Relaxed structures from a DFT study of these cases:
- the Cu-F pair (Cu on Al's site and F off-centre on a vacant Al site) in Al (Fm-3m); 108-site supercell
- Cu on Al's site in Al (Fm-3m); 108-site supercell
- F off-centre on a vacant Al site in Al (Fm-3m); 108-site supercell

They can include metastable forms, forms that only their symmetry keeps from distorting, and reference structures, such as a clean host or a free molecule. Many lattices were held, and may come from another functional. Learned potentials proposed many of the starting structures, and made any amorphous part.

A supercell with F in place of Al (107 Al and 1 F atoms), relaxed in r2SCAN:
108
Lattice="0 0 11.9621 11.9621 0 0 0 11.9621 0" pbc="T T T"
Al 4.004 0 0
F 7.975 0 0
Al 11.946 0 0
Al 1.994 1.988 0
Al 5.976 1.998 0
Al 9.973 1.998 0
Al 3.994 3.981 0
Al 7.975 3.971 0
Al 11.956 3.981 0
Al 1.994 5.981 0
Al 5.986 5.981 0
Al 9.963 5.981 0
Al 3.994 7.981 0
Al 7.975 7.991 0
Al 11.956 7.981 0
Al 1.994 9.974 0
Al 5.976 9.964 0
Al 9.973 9.964 0
Al 1.994 0 1.988
Al 5.976 0 1.998
Al 9.973 0 1.998
Al 0.012 1.998 1.998
Al 3.976 1.998 1.998
Al 7.975 1.998 1.998
Al 1.994 3.991 1.994
Al 5.977 3.999 1.998
Al 9.973 3.999 1.998
Al 0.003 5.981 1.994
Al 3.984 5.981 1.994
Al 7.975 5.981 1.988
Al 1.994 7.971 1.994
Al 5.977 7.963 1.998
Al 9.973 7.963 1.998
Al 0.012 9.964 1.998
Al 3.976 9.964 1.998
Al 7.975 9.964 1.998
Al 3.994 0 3.981
Al 7.975 0 3.971
Al 11.956 0 3.981
Al 1.994 1.994 3.991
Al 5.977 1.998 3.999
Al 9.973 1.998 3.999
Al 0.007 3.994 3.994
Al 3.98 3.994 3.994
Al 7.975 3.981 3.981
Al 1.994 5.981 3.992
Al 5.981 5.981 3.991
Al 9.969 5.981 3.991
Al 0.007 7.968 3.994
Al 3.98 7.968 3.994
Al 7.975 7.981 3.981
Al 1.994 9.968 3.991
Al 5.977 9.964 3.999
Al 9.973 9.964 3.999
Al 1.994 0 5.981
Al 5.986 0 5.981
Al 9.963 0 5.981
Al 0.003 1.994 5.981
Al 3.984 1.994 5.981
Al 7.975 1.988 5.981
Al 1.994 3.992 5.981
Al 5.981 3.991 5.981
Al 9.969 3.991 5.981
Al 0.005 5.981 5.981
Al 3.983 5.981 5.981
Al 7.975 5.981 5.981
Al 1.994 7.97 5.981
Al 5.981 7.971 5.981
Al 9.969 7.971 5.981
Al 0.003 9.968 5.981
Al 3.984 9.968 5.981
Al 7.975 9.974 5.981
Al 3.994 0 7.981
Al 7.975 0 7.991
Al 11.956 0 7.981
Al 1.994 1.994 7.971
Al 5.977 1.998 7.963
Al 9.973 1.998 7.963
Al 0.007 3.994 7.968
Al 3.98 3.994 7.968
Al 7.975 3.981 7.981
Al 1.994 5.981 7.97
Al 5.981 5.981 7.971
Al 9.969 5.981 7.971
Al 0.007 7.968 7.968
Al 3.98 7.968 7.968
Al 7.975 7.981 7.981
Al 1.994 9.968 7.971
Al 5.977 9.964 7.963
Al 9.973 9.964 7.963
Al 1.994 0 9.974
Al 5.976 0 9.964
Al 9.973 0 9.964
Al 0.012 1.998 9.964
Al 3.976 1.998 9.964
Al 7.975 1.998 9.964
Al 1.994 3.991 9.968
Al 5.977 3.999 9.964
Al 9.973 3.999 9.964
Al 0.003 5.981 9.968
Al 3.984 5.981 9.968
Al 7.975 5.981 9.974
Al 1.994 7.971 9.968
Al 5.977 7.963 9.964
Al 9.973 7.963 9.964
Al 0.012 9.964 9.964
Al 3.976 9.964 9.964
Al 7.975 9.964 9.964

A supercell with interstitial F (108 Al and 1 F atoms), relaxed in r2SCAN:
109
Lattice="0 0 11.9621 11.9621 0 0 0 11.9621 0" pbc="T T T"
Al 8.014 0 0.031
Al 11.923 0 0.031
Al 9.968 2.001 0.008
Al 3.987 4.026 0.031
Al 7.978 3.991 0.008
Al 11.958 3.991 0.008
Al 1.986 5.981 0.008
Al 5.989 5.981 0.008
Al 9.968 5.981 0.01
Al 3.987 7.936 0.031
Al 7.978 7.971 0.008
Al 11.958 7.971 0.008
Al 9.968 9.961 0.008
Al 3.987 0 0.213
Al 1.963 0 2.032
Al 6.012 0 2.032
Al 9.968 0 2.012
Al 3.987 2.024 2.032
Al 7.978 2.002 1.997
Al 11.958 2.002 1.997
Al 1.985 3.991 1.997
Al 5.989 3.991 1.997
Al 9.968 3.988 1.994
Al 0 5.981 1.994
Al 3.987 5.981 2.012
Al 7.975 5.981 1.994
Al 1.985 7.971 1.997
Al 5.989 7.971 1.997
Al 9.968 7.974 1.994
Al 3.987 9.938 2.032
Al 7.978 9.96 1.997
Al 11.958 9.96 1.997
Al 3.987 0 3.987
Al 7.993 0 3.987
Al 11.944 0 3.987
Al 1.986 2.001 3.987
Al 5.989 2.001 3.987
Al 9.968 2.004 3.987
Al 0 3.988 3.987
Al 3.987 4.006 3.987
Al 7.975 3.988 3.987
Al 1.984 5.981 3.987
Al 5.991 5.981 3.987
Al 9.968 5.981 3.987
Al 0 7.974 3.987
Al 3.987 7.956 3.987
Al 7.975 7.974 3.987
Al 1.986 9.961 3.987
Al 5.989 9.961 3.987
Al 9.968 9.958 3.987
Al 1.963 0 5.942
Al 6.012 0 5.942
Al 3.987 2.024 5.942
Al 3.987 9.938 5.942
Al 9.968 0 5.963
Al 7.978 2.002 5.977
Al 11.958 2.002 5.977
Al 1.985 3.991 5.977
Al 5.989 3.991 5.977
Al 9.968 3.988 5.981
Al 0 5.981 5.981
Al 3.987 5.981 5.963
Al 7.975 5.981 5.981
Al 1.985 7.971 5.977
Al 5.989 7.971 5.977
Al 9.968 7.974 5.981
Al 7.978 9.96 5.977
Al 11.958 9.96 5.977
Al 3.987 0 7.762
Al 8.014 0 7.944
Al 11.923 0 7.944
Al 3.987 4.026 7.944
Al 3.987 7.936 7.944
Al 2.005 1.983 7.986
Al 5.97 1.983 7.986
Al 9.968 2.001 7.967
Al 7.978 3.991 7.966
Al 11.958 3.991 7.966
Al 1.986 5.981 7.967
Al 5.989 5.981 7.967
Al 9.968 5.981 7.965
Al 7.978 7.971 7.966
Al 11.958 7.971 7.966
Al 2.005 9.979 7.986
Al 5.97 9.979 7.986
Al 9.968 9.961 7.967
Al 1.781 0 9.968
F 3.987 0 9.968
Al 6.194 0 9.968
Al 9.968 0 9.968
Al 8.014 2.024 9.968
Al 11.923 2.024 9.968
Al 3.987 2.207 9.968
Al 1.963 4.026 9.968
Al 6.012 4.026 9.968
Al 9.968 4.006 9.968
Al 3.987 5.981 9.968
Al 7.993 5.981 9.968
Al 11.944 5.981 9.968
Al 1.963 7.936 9.968
Al 6.012 7.936 9.968
Al 9.968 7.956 9.968
Al 3.987 9.756 9.968
Al 8.014 9.938 9.968
Al 11.923 9.938 9.968
Al 2.005 1.983 11.951
Al 5.97 1.983 11.951
Al 2.005 9.979 11.951
Al 5.97 9.979 11.951

A supercell with interstitial F (108 Al and 1 F atoms), relaxed in r2SCAN:
109
Lattice="0 0 11.9621 11.9621 0 0 0 11.9621 0" pbc="T T T"
Al 0 0.003 0.006
Al 1.988 1.998 0.005
Al 9.974 1.998 0.005
Al 0 3.98 0.004
Al 3.968 4.006 0.008
Al 7.994 4.006 0.008
Al 1.983 5.974 0.01
Al 5.981 5.977 0.001
Al 9.98 5.974 0.01
Al 3.973 7.948 0.027
Al 7.989 7.948 0.027
Al 0 7.966 0.009
Al 1.952 9.964 0.035
Al 5.981 9.967 0.015
Al 10.01 9.964 0.035
Al 3.962 11.953 0.019
Al 8 11.953 0.019
Al 5.981 2.107 0.113
Al 1.983 0.005 2.005
Al 5.981 0.003 1.997
Al 9.979 0.005 2.005
Al 0 1.997 1.987
Al 3.968 2.001 2.013
Al 7.994 2.001 2.013
Al 1.994 3.988 1.994
Al 5.981 4.018 2.025
Al 9.968 3.988 1.994
Al 0 5.98 1.995
Al 3.981 5.976 1.999
Al 7.982 5.976 1.999
Al 1.983 7.964 2.001
Al 5.981 7.974 1.998
Al 9.98 7.964 2.001
Al 0 9.962 2.015
Al 3.988 9.971 1.997
Al 7.974 9.971 1.997
Al 0 0.006 3.966
Al 1.983 2.004 3.98
Al 5.981 1.994 3.983
Al 9.98 2.004 3.98
Al 0 3.989 3.986
Al 3.981 3.993 3.982
Al 7.982 3.993 3.982
Al 1.994 5.981 3.987
Al 5.981 5.95 3.957
Al 9.968 5.981 3.987
Al 0 7.971 3.994
Al 3.968 7.967 3.968
Al 7.994 7.967 3.968
Al 1.983 9.963 3.976
Al 5.981 9.965 3.984
Al 9.979 9.963 3.976
Al 3.988 11.96 3.984
Al 7.974 11.96 3.984
Al 1.952 0.005 5.946
Al 10.01 0.005 5.946
Al 5.981 7.861 5.868
Al 5.981 0.002 5.966
Al 0 2.002 5.972
Al 3.973 2.02 5.954
Al 7.989 2.02 5.954
Al 1.983 3.994 5.971
Al 5.981 3.992 5.981
Al 9.98 3.994 5.971
Al 0 5.988 5.977
Al 3.968 5.962 5.974
Al 7.994 5.962 5.974
Al 1.988 7.97 5.976
Al 9.974 7.97 5.976
Al 0 9.965 5.975
Al 3.962 9.978 5.962
Al 8 9.978 5.962
Al 5.981 9.693 7.7
Al 3.833 0.081 7.894
Al 8.129 0.081 7.894
Al 1.952 2.029 7.97
Al 5.981 2.009 7.973
Al 10.01 2.029 7.97
Al 0 4.008 7.969
Al 3.988 3.991 7.977
Al 7.974 3.991 7.977
Al 1.983 5.97 7.97
Al 5.981 5.978 7.972
Al 9.979 5.97 7.97
Al 0 7.969 7.972
Al 3.962 7.956 7.984
Al 8 7.956 7.984
Al 1.977 9.964 7.97
Al 9.986 9.964 7.97
Al 0 11.959 7.978
F 5.981 10.965 8.972
Al 1.977 0.005 9.973
Al 9.986 0.005 9.973
Al 0 1.999 9.972
Al 3.962 2.013 9.959
Al 8 2.013 9.959
Al 1.983 3.999 9.973
Al 5.981 3.991 9.972
Al 9.979 3.999 9.973
Al 0 5.96 9.975
Al 3.988 5.977 9.966
Al 7.974 5.977 9.966
Al 1.952 7.94 9.973
Al 10.01 7.94 9.973
Al 5.981 7.96 9.97
Al 3.833 9.888 10.049
Al 8.129 9.888 10.049
Al 0 9.972 9.965
Al 5.981 0.275 10.243

A supercell with Cu in place of Al and F in place of Al (106 Al, 1 Cu and 1 F atoms), relaxed in r2SCAN:
108
Lattice="0 0 11.9621 11.9621 0 0 0 11.9621 0" pbc="T T T"
Al 3.951 0.003 0.003
Al 1.975 1.99 0.001
Al 5.945 2.028 0.016
Al 3.965 4.001 0.005
Al 7.968 4.002 0.002
Al 11.949 3.974 -0.001
Al 1.998 5.971 0.004
Al 5.974 5.982 0.004
Al 9.971 5.956 0.003
Al 7.977 7.945 0
Al 0.019 7.954 0.006
Al 3.99 7.987 0
Al 9.99 9.872 0.037
Cu 7.689 0.246 0.246
Al 9.903 11.944 1.944
Al 1.975 0.001 1.99
Al 5.945 0.016 2.028
Al 3.964 2.005 2.005
Al 7.955 2.019 2.019
Al 11.937 1.978 1.978
Al 1.986 3.988 1.998
Al 5.968 4.008 2.005
Al 9.958 3.977 1.985
Al 0.01 5.966 2.006
Al 3.979 5.982 1.999
Al 7.973 5.987 1.996
Al 2.007 7.966 2.002
Al 5.982 7.987 2.002
Al 9.974 7.951 2.016
Al 0.004 9.961 2
Al 3.992 9.979 1.981
Al 7.966 10.004 1.966
Al 3.965 0.005 4.001
Al 7.968 0.002 4.002
Al 11.949 -0.001 3.974
Al 1.986 1.998 3.988
Al 5.968 2.005 4.008
Al 9.958 1.985 3.977
Al 3.978 3.997 3.997
Al 7.969 4.004 4.004
Al 11.959 3.984 3.984
Al 2.001 5.973 3.998
Al 5.978 5.988 3.996
Al 9.972 5.967 3.991
Al 0.009 7.964 3.996
Al 3.991 7.981 3.99
Al 7.974 7.983 3.983
Al 2.003 9.965 3.991
Al 5.984 9.976 3.986
Al 9.961 9.971 3.969
Al 1.998 0.004 5.971
Al 5.974 0.004 5.982
Al 9.971 0.003 5.956
Al 0.01 2.006 5.966
Al 3.979 1.999 5.982
Al 7.973 1.996 5.987
Al 2.001 3.998 5.973
Al 5.978 3.996 5.988
Al 9.972 3.991 5.967
Al 0.006 5.971 5.971
Al 3.982 5.977 5.977
Al 7.973 5.993 5.993
Al 2.004 7.975 5.979
Al 5.983 7.98 5.986
Al 9.973 7.967 5.963
Al 0.003 9.967 5.97
Al 4 9.966 5.992
Al 7.976 9.968 5.973
Al 7.977 0 7.945
Al 9.981 9.959 7.928
Al 0.019 0.006 7.954
Al 3.99 0 7.987
Al 2.007 2.002 7.966
Al 5.982 2.002 7.987
Al 9.974 2.016 7.951
Al 0.009 3.996 7.964
Al 3.991 3.99 7.981
Al 7.974 3.983 7.983
Al 2.004 5.979 7.975
Al 5.983 5.986 7.98
Al 9.973 5.963 7.967
Al 0.023 7.963 7.963
Al 3.998 7.981 7.981
Al 7.995 8.007 8.007
Al 2.004 9.966 7.971
Al 6.027 9.989 8.018
Al 9.99 0.037 9.872
Al 0.004 2 9.961
Al 3.992 1.981 9.979
Al 7.966 1.966 10.004
Al 2.003 3.991 9.965
Al 5.984 3.986 9.976
Al 9.961 3.969 9.971
Al 0.003 5.97 9.967
Al 4 5.992 9.966
Al 7.976 5.973 9.968
Al 9.981 7.928 9.959
Al 2.004 7.971 9.966
Al 6.027 8.018 9.989
Al 0.024 9.957 9.957
Al 4.003 9.978 9.978
Al 1.991 11.96 9.966
Al 6.015 11.959 10.013
F 8.946 10.76 10.76
Al 9.903 1.944 11.944
Al 11.938 11.933 11.933
Al 1.991 9.966 11.96
Al 6.015 10.013 11.959

A supercell with Cu in place of Al and F in place of Al (106 Al, 1 Cu and 1 F atoms), relaxed in r2SCAN:
108
Lattice="0 0 11.9621 11.9621 0 0 0 11.9621 0" pbc="T T T"
Al 6.006 1.951 0.005
Al 0.005 4.016 0.002
Al 3.995 3.984 0
Al 8.01 3.966 0.021
Al 1.994 5.987 0.001
Al 9.973 5.991 0.002
Al 5.976 9.971 0
Cu 7.847 11.837 0.022
F 10.828 1.113 0.864
Al 1.962 0.028 1.968
Al 3.99 1.99 1.988
Al 7.945 1.971 1.954
Al 2.032 4.026 2.011
Al 5.974 3.982 1.992
Al 9.967 4.013 1.991
Al 0.002 6.013 1.998
Al 3.994 5.998 2.001
Al 7.97 5.988 1.998
Al 1.987 7.986 1.994
Al 5.967 7.967 1.995
Al 9.958 7.989 1.986
Al 7.927 9.947 1.977
Al 3.978 9.979 1.99
Al 11.92 10.002 1.959
Al 9.786 11.906 1.995
Al 5.981 11.952 1.971
Al 0.062 2.122 2.053
Al 11.924 0.03 3.95
Al 3.979 0.002 3.981
Al 2.016 2.012 4.008
Al 5.985 1.985 3.977
Al 9.957 1.995 3.973
Al 0.014 4.027 4.023
Al 4.007 3.997 3.998
Al 7.971 3.986 4
Al 2.007 6.003 4.002
Al 5.973 5.985 3.994
Al 9.973 5.99 3.988
Al 3.984 7.982 3.989
Al 7.959 7.961 4
Al 11.955 7.99 3.979
Al 1.978 9.984 3.974
Al 5.964 9.959 3.997
Al 9.944 9.967 3.987
Al 7.94 11.951 4.025
Al 1.988 0.003 5.971
Al 9.965 0.007 5.973
Al 4.001 2 5.992
Al 7.974 1.994 5.985
Al 11.96 2 5.972
Al 2.007 4.001 5.997
Al 5.984 3.983 5.992
Al 9.971 3.989 5.984
Al 0.002 5.998 5.989
Al 3.992 5.991 5.99
Al 7.976 5.979 5.991
Al 1.999 7.978 5.977
Al 5.97 7.967 5.99
Al 9.968 7.97 5.988
Al 3.983 9.966 5.978
Al 7.961 9.96 5.994
Al 11.956 9.977 5.968
Al 5.968 11.959 5.991
Al -0.001 11.961 7.949
Al 7.975 0.002 7.965
Al 1.998 1.996 7.968
Al 6.009 1.986 8.006
Al 9.967 1.988 7.979
Al 0.001 3.99 7.966
Al 4.001 3.983 7.981
Al 7.981 3.974 7.993
Al 2.001 5.987 7.97
Al 5.977 5.983 7.972
Al 9.97 5.971 7.986
Al 0.001 7.97 7.958
Al 3.997 7.969 7.968
Al 7.976 7.969 7.979
Al 2.007 9.954 7.952
Al 5.98 9.969 7.977
Al 9.963 9.978 7.977
Al 3.999 11.959 7.961
Al 0.003 1.99 9.945
Al 0.009 9.934 9.932
Al 2.029 11.948 9.928
Al 4.002 1.986 9.973
Al 9.983 3.942 10.016
Al 2.014 3.989 9.963
Al 5.997 3.97 9.981
Al 0 5.991 9.964
Al 3.996 5.979 9.966
Al 7.979 5.971 9.971
Al 2.008 7.959 9.951
Al 5.987 7.969 9.971
Al 9.963 7.982 9.97
Al 4.005 9.962 9.958
Al 7.969 9.981 9.996
Al 6.003 11.955 10.002
Al 9.954 11.954 9.971
Al 8.031 1.927 10.081
Al 0.069 11.898 11.833
Al 2.009 9.947 11.946
Al 3.967 0 11.96
Al 1.994 1.999 11.957
Al 5.99 5.965 11.961
Al 3.992 7.963 11.959
Al 7.969 7.955 11.96
Al 11.956 7.986 11.958
Al 9.926 9.988 11.955

A supercell with Cu in place of Al and F in place of Al (106 Al, 1 Cu and 1 F atoms), relaxed in r2SCAN:
108
Lattice="0 0 11.9621 11.9621 0 0 0 11.9621 0" pbc="T T T"
Al 3.97 0.001 0.001
Al 6.012 1.964 0
Al 7.977 3.987 0.002
Al 11.954 3.978 0.001
Al 1.997 5.979 0
Al 6.017 6.017 0.018
Al 9.971 5.957 0.002
Al 3.983 7.98 0.002
Al 5.975 10.006 0.001
Cu 7.982 11.904 0.007
F 8.86 8.87 0.885
Al 9.914 11.942 1.939
Al 5.961 0.037 1.983
Al 3.976 2.001 1.995
Al 7.968 1.955 1.963
Al 11.95 1.982 1.988
Al 2.003 3.972 2
Al 5.981 3.972 1.991
Al 9.967 3.952 1.993
Al 0.037 5.938 2.01
Al 3.981 5.978 1.997
Al 7.977 5.957 1.996
Al 1.987 7.97 1.994
Al 5.963 7.986 1.985
Al 11.929 9.946 1.963
Al 3.965 9.974 1.993
Al 7.851 10.069 2.032
Al 1.984 11.958 1.993
Al 10.034 7.84 2.06
Al 3.967 0.016 3.999
Al 7.958 0.02 4.017
Al 1.99 1.993 3.989
Al 5.967 2.008 3.996
Al 9.963 1.982 3.975
Al 0.012 3.965 4
Al 3.983 3.983 3.991
Al 7.976 3.978 3.979
Al 9.985 5.938 4.025
Al 2.009 5.967 4.001
Al 5.976 5.978 4.001
Al 0.02 7.958 4.008
Al 3.986 7.976 3.984
Al 7.971 7.974 3.984
Al 9.938 9.946 3.954
Al 1.986 9.964 3.984
Al 5.949 9.983 4.012
Al 11.946 11.949 3.972
Al 1.99 0.001 5.977
Al 5.967 0.012 5.995
Al 0.002 1.993 5.977
Al 3.98 2.005 5.99
Al 7.971 2.006 5.99
Al 2.002 3.98 5.99
Al 5.979 3.99 5.989
Al 9.975 3.972 5.99
Al 0.014 5.967 5.997
Al 3.99 5.981 5.989
Al 7.975 5.979 5.984
Al 2.005 7.97 5.992
Al 5.979 7.974 5.983
Al 9.969 7.97 5.974
Al 3.971 9.967 5.989
Al 7.972 9.964 5.974
Al 11.959 9.964 5.973
Al 9.967 11.958 5.971
Al 0.012 0.016 7.955
Al 3.984 0.005 7.971
Al 7.976 0.001 7.958
Al 2.002 2.005 7.967
Al 5.984 1.998 7.983
Al 9.97 2.001 7.963
Al 0.003 3.983 7.97
Al 3.984 3.982 7.972
Al 7.973 3.996 7.994
Al 2.002 5.981 7.977
Al 5.983 5.985 7.983
Al 9.972 5.978 7.968
Al 4.003 7.974 7.991
Al 7.977 7.98 7.97
Al 11.959 7.976 7.973
Al 2.001 9.967 7.958
Al 5.982 9.973 7.974
Al 9.968 9.974 7.952
Al 9.958 0.037 9.948
Al 0.024 9.983 9.937
Al 2.008 0.012 9.954
Al 6.006 0.015 9.993
Al 0.008 2.008 9.955
Al 3.996 1.998 9.972
Al 7.975 1.964 9.999
Al 2.001 3.99 9.966
Al 5.988 3.985 9.976
Al 9.966 3.972 9.968
Al 0.013 5.978 9.964
Al 3.996 5.985 9.97
Al 7.992 6.017 10.005
Al 1.995 7.974 9.966
Al 6.031 8.002 10.019
Al 9.96 7.986 9.951
Al 3.986 9.973 9.97
Al 7.976 10.006 9.962
Al 10.007 10.069 11.838
Al 0.03 0.02 11.946
Al 2.002 2.006 11.958
Al 9.937 1.955 11.956
Al 4.006 3.996 11.96
Al 11.959 7.974 11.959
Al 1.987 9.964 11.96

A supercell with Cu in place of Al and F in place of Al (106 Al, 1 Cu and 1 F atoms), relaxed in r2SCAN:
108
Lattice="0 0 11.9621 11.9621 0 0 0 11.9621 0" pbc="T T T"
Al 2.019 1.994 0.001
Al 6.02 1.967 0.001
Al 4.001 3.985 0.002
Al 7.939 4.037 0.015
Al 1.997 5.99 0.001
Al 5.972 5.998 0.004
Al 9.967 6.008 0.001
Al 4.008 7.97 0.004
Al 2.036 9.929 0.016
Al 4.007 11.959 0.003
Al 9.871 2.098 0.06
Al 0.142 11.897 0.065
Al 9.967 0.027 1.943
Al 7.992 10.012 1.95
Al 6.019 0.002 1.959
Al 3.998 1.989 1.99
Al 7.955 1.981 1.99
Al 11.958 1.992 1.99
Al 1.998 3.991 2.01
Al 5.968 3.997 2.006
Al 9.952 4.017 2.022
Al -0.001 5.984 1.994
Al 3.993 5.986 2
Al 7.961 6.002 2.008
Al 2.008 7.958 2.009
Al 5.986 7.983 1.993
Al 9.967 7.992 1.984
Al 0.009 9.953 2.009
Al 4.017 9.958 2.004
Al 2.036 11.946 2.033
Al 0.001 0.002 3.977
Al 7.977 0.002 3.987
Al 1.994 1.998 3.99
Al 5.972 1.995 3.992
Al 9.966 1.993 3.974
Al -0.001 3.987 3.988
Al 3.985 3.987 3.995
Al 7.961 4 4
Al 1.994 5.979 3.995
Al 5.969 5.989 3.995
Al 9.968 5.997 3.995
Al 0.001 7.967 3.995
Al 3.997 7.966 3.996
Al 7.972 7.98 3.982
Al 2.008 9.953 4.004
Al 5.986 9.969 3.979
Al 9.967 9.978 3.97
Al 4.008 11.958 3.992
Al 1.997 -0.001 5.972
Al 9.967 -0.001 5.954
Al 3.974 1.999 5.993
Al 7.974 1.994 5.975
Al 11.96 1.994 5.973
Al 1.991 3.986 5.988
Al 5.971 3.988 5.984
Al 9.97 3.991 5.97
Al 0.004 5.97 5.992
Al 3.99 5.985 5.977
Al 7.97 5.987 5.976
Al 1.994 7.967 5.983
Al 5.969 7.967 5.973
Al 9.968 7.967 5.965
Al -0.001 9.968 5.978
Al 3.993 9.962 5.976
Al 7.961 9.954 5.96
Al 5.972 11.958 5.964
Al 9.952 9.94 7.946
Al 7.939 11.948 7.925
Al 11.957 0.001 7.955
Al 1.961 1.979 8.009
Al 5.983 1.99 7.981
Al 9.961 1.988 7.954
Al 3.985 3.983 7.98
Al 7.961 3.987 7.975
Al 11.943 3.951 8.012
Al 1.991 5.974 7.976
Al 5.971 5.978 7.974
Al 9.97 5.992 7.971
Al -0.001 7.975 7.975
Al 3.985 7.967 7.975
Al 7.961 7.962 7.962
Al 1.998 9.952 7.972
Al 5.968 9.957 7.965
Al 4.001 11.961 7.977
Al 9.871 11.902 9.865
Al 4.005 1.986 9.976
Al 7.967 1.971 9.991
Al 1.961 3.953 9.983
Al 5.983 3.981 9.972
Al 9.961 4.008 9.974
Al 3.974 5.969 9.963
Al 7.974 5.987 9.968
Al 11.96 5.989 9.968
Al 1.994 7.972 9.964
Al 5.972 7.97 9.967
Al 9.966 7.988 9.969
Al 3.998 9.972 9.974
Al 7.955 9.972 9.981
Al 11.958 9.972 9.97
Al 2.019 11.961 9.968
Al 6.02 11.961 9.995
F 11.068 1.105 10.857
Cu 8.062 0.043 11.92
Al 9.967 10.019 11.935
Al 11.957 4.007 11.961
Al 0.001 7.985 11.96
Al 7.977 7.975 11.96
Al 6.019 10.003 11.96

A supercell with Cu in place of Al and F in place of Al (106 Al, 1 Cu and 1 F atoms), relaxed in r2SCAN:
108
Lattice="0 0 11.9621 11.9621 0 0 0 11.9621 0" pbc="T T T"
Al 3.964 0 0.006
Al 1.977 1.983 0.012
Al 11.956 3.976 0.004
Al 9.971 5.978 0
Al 6.006 10.007 0
Al 9.939 9.982 0
Al 11.938 11.936 0.024
Al 9.779 0.04 1.871
Al 0.061 9.837 1.928
Al 5.985 0.006 1.96
Al 3.986 1.986 1.991
Al 7.932 2.015 1.951
Al 11.924 1.966 2.012
Al 1.989 3.98 1.998
Al 5.967 3.991 1.986
Al 9.961 3.979 1.992
Al 0.005 5.951 1.994
Al 3.994 5.964 1.993
Al 7.971 5.975 1.994
Al 2.033 7.936 1.983
Al 9.971 7.949 1.992
Al 5.975 7.978 1.991
Al 3.991 9.97 1.992
Al 7.951 9.987 1.967
Al 1.971 11.936 2.019
F 10.875 10.873 3.09
Al 2.014 2.016 4.002
Al 5.982 1.987 3.977
Al 9.959 1.99 3.978
Al 4 3.996 3.989
Al 7.973 3.987 3.984
Al 11.959 3.981 3.991
Al 1.994 5.976 3.987
Al 5.989 5.993 3.99
Al 9.974 5.971 3.987
Al 0.002 7.949 3.985
Al 3.991 7.973 3.99
Al 8.013 8.014 3.968
Al 2.001 9.963 3.991
Al 5.978 9.973 3.978
Al 3.988 11.96 3.987
Al 7.959 11.956 3.983
Al 0.066 0.066 4.118
Al 9.988 8.01 5.949
Al 8.012 9.984 5.946
Al 2.032 0.014 6.02
Al 5.974 0.002 5.98
Al 9.971 -0.001 6.004
Al 0.015 2.033 6.022
Al 4.004 2.01 5.995
Al 7.971 2.007 5.978
Al 2.009 4.005 5.997
Al 5.981 3.995 5.98
Al 9.972 3.99 5.982
Al 0.002 5.972 5.986
Al 3.992 5.982 5.985
Al 7.978 5.987 5.978
Al 2.009 7.969 5.986
Al 5.984 7.977 5.979
Al 0.005 9.969 6.011
Al 3.991 9.965 5.985
Al 4 0.006 7.994
Al 7.973 0.001 7.969
Al 11.96 0.003 8.007
Al 2.008 2.012 7.995
Al 5.979 1.994 7.982
Al 9.965 1.988 7.986
Al 0.002 3.995 7.992
Al 3.996 3.995 7.984
Al 7.974 3.992 7.973
Al 2.001 5.975 7.978
Al 5.975 5.978 7.978
Al 9.969 5.992 7.962
Al 0.002 7.971 7.986
Al 3.996 7.978 7.976
Al 7.979 7.982 7.972
Al 1.995 9.967 7.981
Al 5.999 9.972 7.97
Al 9.967 9.976 7.993
Al 1.987 0 9.976
Al 5.99 0.007 9.983
Al 9.932 0.001 10.005
Al 3.988 1.992 9.975
Al 7.957 1.984 9.971
Al 11.95 1.987 9.982
Al 1.995 3.985 9.969
Al 5.974 3.993 9.961
Al 9.96 3.992 9.961
Al 0.005 5.965 9.956
Al 3.995 5.974 9.958
Al 7.973 5.985 9.958
Al 2.007 7.96 9.951
Al 5.987 7.986 9.965
Al 9.968 7.978 9.967
Al 4.005 9.972 9.965
Al 7.973 10.003 9.994
Al 11.953 9.966 9.977
Cu 7.894 0.05 11.868
Al 5.982 1.984 11.945
Al 9.92 1.994 11.943
Al 7.959 4.019 11.948
Al 2.007 5.961 11.948
Al 0.011 7.937 11.927
Al 4.006 7.966 11.95
Al 7.972 7.964 11.948
Al 2.009 9.953 11.944
Al 3.983 3.983 11.96
Al 5.973 5.979 11.956
